Relaxed structures from a DFT study of P on Si's site at the Si core of the basal 90° Shockley partial in SiC (P63mc)

They can include metastable forms and reference structures, such as a clean host or a free molecule. Learned potentials proposed many of the starting structures, and made any amorphous part.

The defect in the dipole's cell (C448PSi447, net moment 1 μB), relaxed in r2SCAN:
896
Lattice="19.5527 -20.1928 -1.5565 17.7566 20.1928 1.5522 0 0 12.3107" pbc="T T T"
Si 8.973 -2.387 -0.185
C 8.889 -5.505 -0.063
C 17.58 -17.964 -0.017
Si 19.371 -17.342 -0.011
C 19.456 -15.448 -0.012
Si 15.941 -14.794 -0.013
Si 21.244 -14.823 -0.012
C 15.972 -12.903 -0.012
C 21.284 -12.92 -0.013
Si 14.208 -12.273 -0.013
Si 19.513 -12.287 -0.012
Si 24.853 -12.309 -0.02
C 14.205 -10.4 -0.013
C 19.521 -10.394 -0.011
C 24.866 -10.397 -0.014
Si 12.43 -9.79 -0.014
Si 17.743 -9.764 -0.011
Si 23.084 -9.754 -0.011
Si 28.433 -9.759 -0.016
C 12.412 -7.917 -0.019
C 17.721 -7.872 -0.009
C 23.076 -7.843 -0.008
C 28.442 -7.83 -0.009
Si 8.883 -7.354 -0.035
Si 14.171 -7.282 -0.012
Si 19.49 -7.24 -0.008
Si 24.858 -7.197 -0.007
Si 30.235 -7.204 -0.016
C 14.129 -5.405 -0.008
C 19.436 -5.35 -0.005
C 24.83 -5.284 -0.001
C 30.26 -5.287 -0.02
Si 10.644 -4.888 -0.019
Si 5.409 -4.814 -0.022
Si 15.874 -4.748 -0.005
Si 21.201 -4.705 -0.005
Si 32.081 -4.688 -0.013
Si 26.622 -4.619 0.028
C 10.652 -3.056 -0.008
C 5.49 -2.927 -0.019
C 15.773 -2.857 0.004
C 21.084 -2.811 -0.006
C 32.163 -2.783 -0.019
Si 13.988 -2.254 0.005
Si 3.79 -2.239 0.01
Si 19.264 -2.198 -0.001
Si 24.657 -2.12 0.029
Si 30.375 -2.107 -0.032
C 13.783 -0.366 0.029
C 19.053 -0.313 0.002
C 36.011 -0.303 -0.009
C 24.258 -0.243 0.006
C 26.567 -2.687 0.081
C 4.055 -0.346 0.07
Si 5.932 0.243 0.122
Si 11.99 0.229 0.072
Si 27.179 0.57 0.307
Si 9.405 0.204 1.202
C 8.071 -3.029 1.363
P 25.153 0.47 1.416
C 8.967 2.096 1.413
C 20.232 -17.98 1.531
C 22.12 -15.465 1.528
C 16.807 -15.432 1.525
Si 23.92 -14.85 1.521
Si 18.585 -14.807 1.526
C 13.327 -12.882 1.526
C 18.624 -12.911 1.526
C 23.954 -12.938 1.521
Si 16.858 -12.28 1.526
Si 22.179 -12.294 1.525
C 11.549 -10.411 1.525
C 16.861 -10.397 1.527
C 22.191 -10.393 1.527
C 27.54 -10.407 1.523
Si 9.773 -9.809 1.523
Si 15.085 -9.775 1.527
Si 20.409 -9.761 1.528
Si 25.761 -9.753 1.526
C 9.765 -7.944 1.511
C 15.063 -7.892 1.526
C 20.392 -7.86 1.531
C 25.762 -7.83 1.531
Si 11.529 -7.325 1.526
Si 16.824 -7.256 1.53
Si 22.168 -7.224 1.531
Si 27.549 -7.186 1.535
C 6.257 -5.458 1.515
C 11.508 -5.464 1.53
C 16.772 -5.37 1.534
C 22.119 -5.329 1.534
C 27.556 -5.266 1.546
Si 8.029 -4.878 1.457
Si 13.241 -4.787 1.53
Si 18.526 -4.725 1.534
Si 23.892 -4.675 1.537
Si 29.381 -4.649 1.531
C 2.889 -2.872 1.54
C 13.167 -2.896 1.543
C 18.411 -2.832 1.538
C 23.774 -2.78 1.54
C 29.445 -2.749 1.529
Si 6.372 -2.359 1.526
Si 11.395 -2.311 1.527
Si 16.608 -2.216 1.544
Si 21.936 -2.173 1.537
Si 33.117 -2.172 1.524
C 1.345 -0.317 1.549
C 21.68 -0.292 1.538
C 33.359 -0.28 1.496
Si 19.885 0.328 1.546
Si 35.161 0.337 1.521
Si 29.918 0.402 1.506
C 3.353 2.194 1.55
C 19.722 2.22 1.546
C 30.085 2.294 1.55
Si 5.182 2.797 1.544
Si 10.752 2.758 1.516
Si 16.152 2.822 1.548
Si 21.464 2.867 1.546
Si 31.86 2.896 1.538
C 5.249 4.698 1.535
C 10.688 4.66 1.531
C 16.067 4.712 1.544
C 21.395 4.749 1.547
C 31.924 4.782 1.54
Si 7.056 5.309 1.508
Si 12.469 5.316 1.54
Si 17.837 5.355 1.544
Si 28.428 5.455 1.544
C 7.078 7.231 1.527
C 12.444 7.227 1.541
C 17.798 7.25 1.544
C 23.12 7.276 1.546
C 28.425 7.319 1.54
Si 10.655 7.855 1.538
Si 16.013 7.87 1.544
Si 21.342 7.884 1.544
Si 26.651 7.913 1.546
C 10.658 9.773 1.542
C 16.007 9.765 1.544
C 21.33 9.762 1.542
C 26.644 9.774 1.537
Si 14.229 10.403 1.544
Si 19.559 10.395 1.543
Si 24.868 10.381 1.539
C 24.866 12.248 1.535
C 14.252 12.309 1.546
C 19.572 12.285 1.544
Si 16.041 12.93 1.546
Si 21.348 12.897 1.542
C 16.096 14.824 1.548
C 21.39 14.779 1.542
Si 17.892 15.449 1.548
Si 16.256 17.995 1.55
Si 27.646 -2.075 1.596
C 11.154 -0.421 1.593
C 16.389 -0.331 1.561
Si 3.152 0.302 1.567
Si 14.568 0.285 1.585
C 14.381 2.178 1.552
C 24.936 2.295 1.552
Si 26.68 2.984 1.598
C 26.662 4.836 1.569
Si 23.147 5.396 1.551
C 18.005 17.346 1.554
C 28.129 -0.212 1.698
C 6.745 -0.523 1.758
C 8.277 -0.527 2.472
Si 8.808 -2.358 2.906
Si 8.882 -7.341 3.045
C 8.878 -5.481 3.02
Si 10.617 -4.832 3.05
Si 24.675 -2.113 3.044
C 24.348 -0.22 3.003
C 30.81 -0.246 3
Si 32.557 0.361 3.044
Si 7.941 2.72 2.972
C 7.954 4.642 3.026
C 17.575 -17.964 3.062
Si 19.367 -17.341 3.067
C 19.453 -15.447 3.065
Si 15.95 -14.782 3.065
Si 21.242 -14.822 3.065
C 15.978 -12.897 3.066
C 21.283 -12.919 3.064
Si 14.209 -12.276 3.066
Si 19.512 -12.287 3.066
Si 24.855 -12.31 3.058
C 14.207 -10.404 3.066
C 19.521 -10.395 3.067
C 24.867 -10.398 3.064
Si 12.432 -9.795 3.063
Si 17.742 -9.766 3.067
Si 23.085 -9.755 3.067
Si 28.433 -9.759 3.064
C 12.418 -7.927 3.059
C 17.72 -7.873 3.069
C 23.077 -7.843 3.07
C 28.442 -7.829 3.074
Si 14.173 -7.283 3.063
Si 19.489 -7.24 3.07
Si 24.859 -7.197 3.07
Si 30.234 -7.203 3.074
C 14.133 -5.406 3.065
C 19.434 -5.351 3.073
C 24.831 -5.286 3.072
C 30.261 -5.285 3.082
Si 5.409 -4.819 3.064
Si 15.873 -4.746 3.073
Si 21.198 -4.706 3.073
Si 32.087 -4.695 3.072
Si 26.62 -4.616 3.074
C 5.496 -2.941 3.072
C 10.574 -2.937 3.057
C 15.769 -2.853 3.081
C 21.077 -2.814 3.075
C 32.18 -2.8 3.075
C 26.566 -2.681 3.073
Si 3.785 -2.248 3.08
Si 13.979 -2.247 3.087
Si 19.26 -2.198 3.079
Si 30.408 -2.109 3.064
C 3.973 -0.35 3.109
C 13.698 -0.366 3.142
C 19.038 -0.315 3.079
C 36.001 -0.302 3.072
Si 5.766 0.24 3.146
Si 0.504 0.321 3.091
Si 17.242 0.311 3.09
Si 22.52 0.361 3.065
C 6.068 2.131 3.067
C 11.661 2.12 3.087
C 17.068 2.204 3.085
C 22.348 2.246 3.085
C 32.71 2.256 3.071
C 27.531 2.382 3.145
Si 2.487 2.831 3.091
Si 13.452 2.783 3.091
Si 18.822 2.843 3.083
Si 24.073 2.901 3.105
Si 34.485 2.871 3.073
Si 29.282 3 3.088
C 13.377 4.681 3.082
C 18.74 4.73 3.083
C 24.037 4.778 3.09
C 29.301 4.852 3.079
Si 9.759 5.28 3.065
Si 15.157 5.335 3.084
Si 20.499 5.373 3.084
Si 25.784 5.438 3.104
Si 31.072 5.437 3.078
C 9.758 7.209 3.075
C 15.122 7.239 3.083
C 20.463 7.261 3.083
C 25.77 7.305 3.088
Si 7.978 7.864 3.07
Si 13.333 7.861 3.082
Si 18.683 7.878 3.082
Si 23.995 7.9 3.084
Si 29.311 7.918 3.08
C 13.332 9.768 3.083
C 18.672 9.764 3.082
C 23.984 9.766 3.079
Si 11.553 10.42 3.081
Si 16.899 10.399 3.083
Si 22.212 10.388 3.081
C 11.569 12.344 3.085
C 16.919 12.297 3.084
C 22.217 12.268 3.08
Si 18.7 12.917 3.084
Si 23.99 12.867 3.073
Si 13.367 12.952 3.083
C 18.754 14.807 3.086
C 13.412 14.852 3.084
Si 20.539 15.427 3.084
Si 15.222 15.468 3.086
C 15.328 17.366 3.087
Si 18.911 17.979 3.093
Si 11.819 0.22 3.188
Si 27.862 0.566 3.421
Si 8.339 0.213 4.293
C 8.057 -3.008 4.496
Si 29.961 0.538 4.461
C 8.795 2.082 4.503
C 20.231 -17.978 4.605
Si 22.037 -17.359 4.609
C 22.12 -15.463 4.603
C 16.805 -15.434 4.604
Si 18.584 -14.809 4.605
Si 23.919 -14.848 4.596
C 13.323 -12.889 4.605
C 18.624 -12.912 4.605
C 23.954 -12.937 4.597
Si 16.857 -12.28 4.606
Si 22.179 -12.294 4.602
C 11.55 -10.411 4.602
C 16.86 -10.397 4.606
C 22.191 -10.393 4.605
C 27.539 -10.408 4.6
Si 9.773 -9.81 4.597
Si 15.085 -9.774 4.604
Si 20.41 -9.759 4.606
Si 25.761 -9.752 4.604
C 9.765 -7.946 4.583
C 15.062 -7.89 4.604
C 20.393 -7.858 4.608
C 25.761 -7.828 4.609
Si 11.528 -7.323 4.589
Si 16.824 -7.255 4.607
Si 22.17 -7.22 4.609
Si 27.544 -7.176 4.612
C 6.257 -5.464 4.597
C 11.507 -5.459 4.582
C 16.771 -5.37 4.611
C 22.125 -5.322 4.611
C 27.534 -5.241 4.624
Si 8.021 -4.869 4.556
Si 13.248 -4.798 4.605
Si 18.525 -4.725 4.613
Si 23.902 -4.664 4.608
Si 29.338 -4.603 4.607
C 2.891 -2.866 4.62
C 13.181 -2.918 4.615
C 18.41 -2.833 4.618
C 23.805 -2.758 4.601
C 29.334 -2.628 4.601
Si 11.415 -2.364 4.627
Si 6.376 -2.3 4.609
Si 16.61 -2.216 4.621
Si 21.943 -2.169 4.609
Si 33.126 -2.173 4.605
C 1.36 -0.317 4.639
C 16.402 -0.331 4.629
C 21.67 -0.293 4.595
C 33.357 -0.281 4.599
Si 14.593 0.287 4.644
Si 19.878 0.326 4.612
Si 35.157 0.338 4.613
Si 25.102 0.388 4.601
C 3.368 2.189 4.633
C 14.396 2.18 4.625
C 19.716 2.22 4.621
C 24.96 2.282 4.636
C 30.14 2.388 4.616
Si 10.683 2.685 4.6
Si 5.202 2.782 4.627
Si 16.16 2.825 4.624
Si 21.458 2.865 4.622
Si 31.891 2.936 4.613
C 10.655 4.62 4.611
C 5.256 4.688 4.615
C 16.071 4.714 4.622
C 21.393 4.749 4.622
C 26.663 4.832 4.646
C 31.941 4.808 4.616
Si 7.064 5.295 4.588
Si 12.452 5.296 4.617
Si 17.84 5.356 4.622
Si 23.143 5.405 4.623
Si 28.427 5.447 4.628
C 7.08 7.223 4.604
C 12.436 7.216 4.619
C 17.799 7.251 4.622
C 23.117 7.281 4.62
C 28.427 7.315 4.621
Si 10.653 7.856 4.615
Si 16.014 7.87 4.621
Si 21.341 7.886 4.621
Si 26.652 7.912 4.624
C 10.658 9.774 4.619
C 16.007 9.765 4.621
C 21.328 9.764 4.62
C 26.644 9.772 4.615
Si 14.23 10.405 4.621
Si 19.558 10.395 4.621
Si 24.869 10.382 4.616
C 14.251 12.312 4.622
C 19.572 12.285 4.622
C 24.867 12.253 4.611
Si 16.041 12.931 4.623
Si 21.347 12.896 4.62
C 16.096 14.825 4.624
C 21.389 14.777 4.621
Si 17.892 15.451 4.625
C 18.004 17.349 4.631
Si 16.253 17.995 4.627
Si 27.376 -2.061 4.667
C 6.593 -0.403 4.687
Si 3.18 0.298 4.666
Si 26.671 2.973 4.673
C 11.024 -0.534 4.837
C 26.88 -0.23 4.781
C 9.482 -0.555 5.513
Si 8.974 -2.387 5.971
C 17.58 -17.965 6.138
Si 19.371 -17.342 6.144
C 19.456 -15.448 6.143
Si 15.94 -14.794 6.142
Si 21.244 -14.823 6.143
C 15.971 -12.904 6.143
C 21.284 -12.92 6.142
Si 14.207 -12.274 6.142
Si 19.513 -12.287 6.143
Si 24.853 -12.308 6.136
C 14.205 -10.401 6.142
C 19.521 -10.394 6.144
C 24.866 -10.397 6.142
Si 12.43 -9.79 6.14
Si 17.743 -9.764 6.144
Si 23.084 -9.754 6.144
Si 28.433 -9.759 6.139
C 12.412 -7.916 6.136
C 17.721 -7.872 6.146
C 23.076 -7.843 6.147
C 28.442 -7.83 6.146
Si 8.883 -7.355 6.12
Si 14.171 -7.282 6.144
Si 19.49 -7.24 6.148
Si 24.858 -7.195 6.148
Si 30.235 -7.204 6.138
C 8.889 -5.505 6.092
C 14.13 -5.405 6.148
C 30.26 -5.287 6.133
Si 10.644 -4.888 6.137
Si 5.409 -4.814 6.134
Si 32.081 -4.688 6.142
C 10.652 -3.057 6.147
C 5.49 -2.927 6.136
C 32.163 -2.783 6.136
Si 30.374 -2.107 6.122
C 24.227 -0.26 6.108
C 36.01 -0.303 6.145
C 30.641 -0.215 6.069
Si 22.482 0.349 6.136
Si 32.495 0.372 6.118
C 11.688 2.121 6.143
Si 7.952 2.723 6.091
C 7.958 4.646 6.126
Si 9.759 5.284 6.145
Si 7.978 7.864 6.147
C 19.436 -5.35 6.151
C 24.828 -5.282 6.154
Si 15.874 -4.748 6.151
Si 21.201 -4.704 6.151
Si 26.618 -4.615 6.185
C 15.773 -2.857 6.16
C 21.083 -2.81 6.152
C 26.562 -2.681 6.242
Si 13.988 -2.254 6.161
Si 3.79 -2.239 6.165
Si 19.263 -2.197 6.156
Si 24.64 -2.113 6.171
C 13.783 -0.366 6.186
C 4.055 -0.346 6.225
C 19.047 -0.312 6.164
Si 11.99 0.229 6.228
Si 0.499 0.323 6.165
Si 17.237 0.311 6.173
C 6.099 2.14 6.183
C 17.066 2.204 6.166
C 22.344 2.245 6.155
C 32.699 2.257 6.15
C 27.515 2.354 6.221
Si 13.464 2.795 6.155
Si 18.823 2.841 6.163
Si 24.064 2.931 6.158
Si 29.269 2.946 6.17
Si 34.482 2.868 6.155
C 13.382 4.688 6.157
C 18.741 4.729 6.162
C 24.029 4.799 6.158
C 29.294 4.819 6.165
Si 15.16 5.339 6.159
Si 20.501 5.372 6.163
Si 25.783 5.441 6.179
Si 31.064 5.425 6.157
C 9.759 7.212 6.152
C 15.124 7.24 6.159
C 20.464 7.26 6.161
C 25.77 7.308 6.165
Si 13.334 7.86 6.156
Si 18.683 7.877 6.161
Si 23.994 7.899 6.161
Si 29.311 7.92 6.158
C 13.334 9.766 6.158
C 18.672 9.764 6.16
C 23.983 9.766 6.156
Si 11.555 10.416 6.158
Si 16.899 10.399 6.16
Si 22.211 10.388 6.158
C 11.574 12.333 6.162
C 16.919 12.298 6.161
C 22.217 12.268 6.157
Si 13.369 12.949 6.163
Si 18.7 12.918 6.161
Si 23.991 12.864 6.152
C 13.417 14.849 6.165
C 18.754 14.808 6.163
Si 20.539 15.429 6.162
Si 15.225 15.467 6.164
C 15.334 17.365 6.167
Si 18.913 17.98 6.173
Si 5.932 0.243 6.277
Si 27.166 0.538 6.512
Si 9.405 0.204 7.357
C 8.071 -3.029 7.518
Si 8.029 -4.878 7.612
C 33.36 -0.28 7.65
Si 25.08 0.533 7.564
C 8.967 2.096 7.569
C 20.232 -17.98 7.686
C 22.12 -15.465 7.684
C 16.808 -15.431 7.68
Si 23.92 -14.85 7.677
Si 18.585 -14.807 7.681
C 13.327 -12.882 7.682
C 18.624 -12.911 7.681
C 23.954 -12.938 7.677
Si 16.858 -12.28 7.681
Si 22.179 -12.294 7.681
C 11.55 -10.41 7.68
C 16.861 -10.397 7.682
C 22.191 -10.393 7.683
C 27.54 -10.407 7.678
Si 9.773 -9.808 7.678
Si 15.085 -9.775 7.681
Si 20.409 -9.76 7.684
Si 25.76 -9.752 7.681
C 9.764 -7.944 7.666
C 15.063 -7.892 7.681
C 20.392 -7.86 7.686
C 25.762 -7.829 7.686
Si 11.529 -7.325 7.681
Si 16.824 -7.256 7.685
Si 22.168 -7.223 7.687
Si 27.549 -7.186 7.689
C 6.257 -5.458 7.671
C 11.508 -5.464 7.685
C 16.772 -5.37 7.689
C 22.119 -5.328 7.69
C 27.557 -5.267 7.7
Si 13.241 -4.787 7.686
Si 18.527 -4.725 7.69
Si 23.892 -4.672 7.692
Si 29.385 -4.655 7.686
C 2.889 -2.872 7.696
C 13.167 -2.896 7.699
C 18.412 -2.832 7.696
C 23.776 -2.777 7.697
C 29.454 -2.758 7.685
Si 6.372 -2.359 7.681
Si 11.395 -2.311 7.682
Si 16.609 -2.216 7.701
Si 21.939 -2.173 7.695
Si 33.117 -2.173 7.679
C 11.154 -0.421 7.749
C 1.345 -0.317 7.704
C 16.39 -0.331 7.72
C 21.693 -0.291 7.697
Si 3.152 0.302 7.722
Si 14.569 0.285 7.742
Si 19.893 0.328 7.703
Si 35.162 0.337 7.676
Si 29.927 0.395 7.669
C 3.353 2.194 7.705
C 14.381 2.178 7.708
C 19.724 2.22 7.702
C 30.084 2.289 7.707
C 24.911 2.385 7.708
Si 5.182 2.797 7.699
Si 10.752 2.758 7.671
Si 16.153 2.822 7.704
Si 21.468 2.864 7.7
Si 31.859 2.894 7.694
C 5.249 4.698 7.69
C 10.688 4.66 7.687
C 16.068 4.712 7.7
C 21.397 4.748 7.702
C 26.666 4.846 7.726
C 31.922 4.78 7.695
Si 7.056 5.309 7.664
Si 12.469 5.316 7.696
Si 17.838 5.355 7.7
Si 23.147 5.403 7.706
Si 28.427 5.458 7.7
C 7.078 7.231 7.682
C 12.444 7.227 7.696
C 17.799 7.25 7.699
C 23.119 7.281 7.701
C 28.427 7.322 7.696
Si 10.655 7.855 7.693
Si 16.013 7.87 7.699
Si 21.342 7.886 7.7
Si 26.652 7.915 7.701
C 10.658 9.773 7.697
C 16.007 9.765 7.699
C 21.329 9.763 7.698
C 26.644 9.775 7.692
Si 14.23 10.403 7.699
Si 19.558 10.395 7.699
Si 24.867 10.38 7.695
C 24.866 12.248 7.69
C 14.252 12.309 7.701
C 19.572 12.286 7.699
Si 16.041 12.93 7.701
Si 21.347 12.897 7.697
C 16.096 14.824 7.703
C 21.389 14.779 7.698
Si 17.892 15.449 7.703
C 18.005 17.346 7.709
Si 16.256 17.995 7.705
Si 27.661 -2.091 7.756
Si 26.664 2.99 7.753
C 6.745 -0.523 7.913
C 28.156 -0.238 7.874
C 8.277 -0.527 8.627
Si 8.808 -2.358 9.061
Si 7.941 2.72 9.127
C 17.576 -17.964 9.218
Si 19.367 -17.34 9.222
C 19.453 -15.447 9.221
Si 15.951 -14.781 9.22
Si 21.242 -14.822 9.22
C 15.979 -12.896 9.221
C 21.283 -12.919 9.219
Si 14.21 -12.275 9.222
Si 19.512 -12.287 9.221
Si 24.855 -12.31 9.213
C 14.207 -10.403 9.221
C 19.521 -10.394 9.223
C 24.867 -10.398 9.219
Si 12.432 -9.795 9.219
Si 17.742 -9.766 9.222
Si 23.085 -9.755 9.222
Si 28.433 -9.759 9.219
C 12.418 -7.927 9.215
C 17.72 -7.873 9.224
C 23.077 -7.843 9.225
C 28.442 -7.83 9.228
Si 8.882 -7.341 9.2
Si 14.173 -7.283 9.219
Si 19.489 -7.24 9.225
Si 24.859 -7.197 9.226
Si 30.235 -7.205 9.23
C 8.878 -5.481 9.175
C 14.132 -5.406 9.221
C 19.435 -5.351 9.229
C 24.832 -5.286 9.228
C 30.263 -5.289 9.237
Si 5.409 -4.819 9.22
Si 10.617 -4.832 9.205
Si 15.873 -4.746 9.228
Si 21.2 -4.706 9.229
Si 32.088 -4.697 9.228
Si 26.623 -4.62 9.23
C 5.496 -2.941 9.228
C 10.574 -2.937 9.212
C 15.769 -2.853 9.237
C 21.082 -2.813 9.234
C 32.183 -2.802 9.23
C 26.574 -2.689 9.229
Si 3.785 -2.248 9.235
Si 13.978 -2.248 9.243
Si 19.265 -2.199 9.236
Si 24.688 -2.114 9.206
Si 30.413 -2.111 9.221
C 19.051 -0.315 9.238
C 36.001 -0.302 9.227
C 24.417 -0.232 9.175
C 30.819 -0.249 9.161
Si 0.504 0.321 9.246
Si 17.248 0.311 9.247
Si 22.562 0.361 9.216
Si 32.564 0.361 9.202
C 6.068 2.131 9.222
C 11.661 2.12 9.243
C 17.071 2.204 9.241
C 22.355 2.247 9.242
C 32.712 2.256 9.226
Si 2.488 2.831 9.247
Si 13.452 2.783 9.247
Si 18.826 2.843 9.239
Si 34.486 2.871 9.228
Si 29.278 2.998 9.242
C 7.954 4.643 9.181
C 13.377 4.682 9.237
C 18.742 4.73 9.239
C 29.301 4.851 9.234
Si 9.758 5.28 9.221
Si 15.157 5.335 9.239
Si 20.502 5.372 9.24
Si 31.072 5.437 9.234
C 9.758 7.209 9.23
C 15.122 7.239 9.238
C 20.464 7.261 9.239
C 25.771 7.311 9.244
Si 7.978 7.864 9.225
Si 13.333 7.861 9.237
Si 18.684 7.877 9.238
Si 23.994 7.9 9.241
Si 29.312 7.92 9.235
C 13.332 9.768 9.238
C 18.673 9.764 9.237
C 23.983 9.767 9.235
Si 11.553 10.42 9.236
Si 16.899 10.399 9.238
Si 22.211 10.389 9.236
C 11.569 12.344 9.239
C 16.919 12.297 9.239
C 22.217 12.269 9.235
Si 18.7 12.917 9.239
Si 23.99 12.867 9.228
Si 13.367 12.952 9.238
C 18.754 14.807 9.241
C 13.412 14.852 9.239
Si 20.539 15.427 9.239
Si 15.222 15.467 9.241
C 15.328 17.366 9.241
Si 18.911 17.979 9.248
C 13.697 -0.366 9.298
C 3.973 -0.35 9.264
Si 5.766 0.24 9.301
Si 11.819 0.22 9.344
C 27.528 2.373 9.298
Si 24.071 2.93 9.256
C 24.032 4.801 9.255
Si 25.784 5.447 9.258
Si 27.881 0.556 9.584
Si 8.339 0.213 10.449
Si 29.97 0.54 10.62
C 9.765 -7.946 10.739
Si 11.528 -7.323 10.745
C 11.507 -5.459 10.738
Si 8.021 -4.869 10.711
C 8.057 -3.008 10.651
C 8.795 2.082 10.658
Si 7.064 5.295 10.743
C 20.231 -17.978 10.76
Si 22.037 -17.359 10.765
C 22.12 -15.463 10.758
C 16.806 -15.433 10.759
Si 18.585 -14.809 10.761
Si 23.919 -14.848 10.752
C 13.326 -12.886 10.761
C 18.624 -12.912 10.76
C 23.954 -12.937 10.752
Si 16.858 -12.28 10.761
Si 22.179 -12.294 10.758
C 11.55 -10.411 10.758
C 16.86 -10.396 10.762
C 22.192 -10.393 10.76
C 27.539 -10.409 10.755
Si 9.773 -9.81 10.753
Si 15.085 -9.774 10.76
Si 20.41 -9.759 10.761
Si 25.761 -9.752 10.759
C 15.062 -7.89 10.76
C 20.394 -7.858 10.764
C 25.761 -7.829 10.764
Si 16.824 -7.255 10.763
Si 22.171 -7.22 10.764
Si 27.545 -7.178 10.768
C 6.257 -5.464 10.752
C 16.771 -5.37 10.766
C 22.128 -5.321 10.767
C 27.537 -5.246 10.779
Si 13.247 -4.798 10.76
Si 18.526 -4.726 10.768
Si 23.906 -4.663 10.767
Si 29.342 -4.607 10.763
C 2.891 -2.866 10.776
C 13.181 -2.918 10.77
C 18.41 -2.833 10.773
C 23.816 -2.754 10.765
C 29.342 -2.636 10.757
Si 11.414 -2.364 10.782
Si 6.376 -2.3 10.764
Si 16.61 -2.217 10.775
Si 21.954 -2.172 10.768
Si 33.128 -2.174 10.761
Si 27.392 -2.07 10.818
C 6.593 -0.403 10.843
C 1.36 -0.317 10.794
C 16.404 -0.331 10.783
C 21.711 -0.293 10.753
C 33.362 -0.281 10.756
Si 3.179 0.298 10.821
Si 14.594 0.287 10.798
Si 19.898 0.327 10.768
Si 35.16 0.338 10.769
Si 25.138 0.404 10.78
C 3.368 2.189 10.789
C 14.397 2.18 10.78
C 19.722 2.219 10.778
C 24.961 2.29 10.786
C 30.145 2.391 10.769
Si 10.682 2.685 10.755
Si 5.202 2.782 10.782
Si 16.161 2.825 10.779
Si 21.464 2.863 10.778
Si 31.895 2.937 10.767
Si 26.674 2.983 10.821
C 10.655 4.62 10.766
C 5.256 4.688 10.77
C 16.072 4.714 10.777
C 21.395 4.748 10.78
C 26.665 4.839 10.798
C 31.943 4.81 10.771
Si 12.452 5.296 10.773
Si 17.84 5.356 10.777
Si 23.144 5.407 10.786
Si 28.43 5.451 10.782
C 7.081 7.223 10.76
C 12.436 7.216 10.774
C 17.8 7.251 10.777
C 23.117 7.283 10.782
C 28.428 7.318 10.776
Si 10.653 7.856 10.77
Si 16.014 7.87 10.776
Si 21.341 7.887 10.778
Si 26.652 7.913 10.78
C 10.658 9.774 10.774
C 16.007 9.765 10.776
C 21.328 9.764 10.775
C 26.644 9.773 10.771
Si 14.23 10.405 10.776
Si 19.558 10.395 10.776
Si 24.869 10.383 10.772
C 14.251 12.312 10.777
C 19.572 12.285 10.777
C 24.867 12.253 10.767
Si 16.041 12.931 10.778
Si 21.347 12.896 10.775
C 16.096 14.825 10.779
C 21.389 14.778 10.776
Si 17.892 15.451 10.781
C 18.004 17.349 10.786
Si 16.253 17.995 10.783
C 26.901 -0.243 10.937
C 11.024 -0.534 10.993
C 9.482 -0.555 11.669
C 30.646 -0.216 12.225
Si 7.952 2.723 12.246
Si 0.499 0.323 12.321
Si 17.239 0.311 12.325
Si 22.491 0.356 12.307
Si 32.497 0.371 12.274
C 6.099 2.14 12.338
C 11.688 2.121 12.298
C 17.067 2.204 12.321
C 22.348 2.245 12.318
C 32.7 2.257 12.306
Si 13.464 2.795 12.31
Si 18.824 2.84 12.318
Si 24.074 2.911 12.31
Si 34.482 2.868 12.31
Si 29.281 2.958 12.32
C 7.958 4.646 12.281
C 13.382 4.688 12.312
C 18.74 4.728 12.317
C 24.035 4.783 12.324
C 29.299 4.828 12.319
Si 9.759 5.284 12.3
Si 15.16 5.339 12.313
Si 20.5 5.372 12.318
Si 25.785 5.438 12.333
Si 31.068 5.43 12.312
C 9.759 7.212 12.308
C 15.124 7.24 12.314
C 20.463 7.26 12.317
C 25.77 7.305 12.321
Si 7.978 7.864 12.302
Si 13.334 7.86 12.312
Si 18.683 7.877 12.316
Si 23.995 7.9 12.319
Si 29.312 7.92 12.313
C 13.334 9.766 12.313
C 18.672 9.764 12.316
C 23.984 9.766 12.312
Si 11.555 10.415 12.314
Si 16.899 10.399 12.316
Si 22.212 10.388 12.314
C 11.574 12.333 12.318
C 16.919 12.298 12.317
C 22.217 12.268 12.313
Si 13.369 12.949 12.319
Si 18.7 12.918 12.316
Si 23.991 12.864 12.308
C 13.418 14.848 12.321
C 18.754 14.808 12.318
Si 20.539 15.429 12.318
Si 15.225 15.466 12.32
C 15.335 17.364 12.322
Si 18.913 17.98 12.329
C 27.527 2.374 12.367
